Relaxed crystal structures

RbK3S2 (Pn-3m), relaxed in r2SCAN+rVV10:
{"group": "Pn-3m", "origin": 1, "cell": {"a": 7.458}, "sites": [["Rb", "2a", 0, 0, 0], ["K", "6d", 0, 0.5, 0.5], ["S", "4b", 0.25, 0.25, 0.25]]}

K3AuS2 (Ibam), relaxed in r2SCAN+rVV10:
{"group": "Ibam", "cell": {"a": 6.947, "b": 12.749, "c": 8.286}, "sites": [["K", "4b", 0.5, 0, 0.25], ["K", "8g", 0, 0.2249, 0.25], ["Au", "4c", 0, 0, 0], ["S", "8j", 0.2541, 0.1215, 0]]}

K3NaS2 (P42/mcm), relaxed in r2SCAN+rVV10:
{"group": "P4_2/mcm", "cell": {"a": 7.162, "c": 7.139}, "sites": [["Na", "2b", 0, 0, 0.25], ["K", "2d", 0.5, 0.5, 0.25], ["K", "4e", 0, 0.5, 0.25], ["S", "4i", 0.2339, 0.2339, 0]]}
